Relaxed surfaces of HfTeSe4 (Cmc21)

Miller indices refer to the conventional cell with roughly a = 3.8 Å, b = 13.7 Å, c = 13.1 Å. A slab's termination, or an adsorbate's site, needn't be the most stable one. Unless it was free, the lattice is the bulk crystal's, which may come from another functional.

A (010) slab (4 Hf, 16 Se and 4 Te atoms), relaxed in r2SCAN+rVV10:
24
Lattice="3.7386 0 0 0 13.0628 0 0 0 26.8728" pbc="T T F"
Se 0 2.104 7.562
Se 0 4.482 7.552
Se 1.869 9.593 8.888
Hf 1.869 3.298 9.139
Te 0 7.313 9.457
Se 0 12.242 9.473
Te 1.869 0.772 10.574
Se 1.869 5.717 10.558
Hf 0 9.832 10.895
Se 0 3.06 11.139
Se 1.869 8.63 12.462
Se 1.869 11.007 12.49
Se 1.869 2.098 14.411
Se 1.869 4.476 14.383
Se 0 9.591 15.734
Hf 0 3.3 15.978
Te 1.869 7.304 16.299
Se 1.869 12.248 16.314
Te 0 0.781 17.416
Se 0 5.711 17.399
Hf 1.869 9.83 17.734
Se 1.869 3.062 17.985
Se 0 8.636 19.311
Se 0 11.013 19.321

A (010) slab (6 Hf, 24 Se and 6 Te atoms), relaxed in r2SCAN+rVV10 with the first 16 atoms held:
36
Lattice="3.7386 0 0 0 13.0628 0 0 0 33.7836" pbc="T T F"
Se 1.869 8.636 12.44
Se 1.869 11.009 12.462
Se 1.869 2.104 14.433
Se 1.869 4.478 14.411
Se 0 9.589 15.774
Hf 0 3.301 16.007
Te 1.869 7.31 16.337
Se 1.869 12.243 16.348
Te 0 0.778 17.446
Se 0 5.711 17.436
Hf 1.869 9.832 17.776
Se 1.869 3.058 18.01
Se 0 8.636 19.351
Se 0 11.009 19.373
Se 0 2.104 21.344
Se 0 4.478 21.322
Se 0 4.488 7.545
Se 0 2.11 7.554
Se 1.869 9.589 8.864
Hf 1.869 3.302 9.131
Te 0 7.313 9.443
Se 0 12.248 9.455
Te 1.869 0.777 10.564
Se 1.869 5.721 10.551
Hf 0 9.834 10.871
Se 0 3.06 11.133
Se 1.869 9.592 22.651
Hf 1.869 3.303 22.913
Te 0 7.309 23.22
Se 0 12.253 23.232
Te 1.869 0.782 24.34
Se 1.869 5.717 24.328
Hf 0 9.834 24.653
Se 0 3.057 24.919
Se 1.869 8.641 26.23
Se 1.869 11.019 26.238
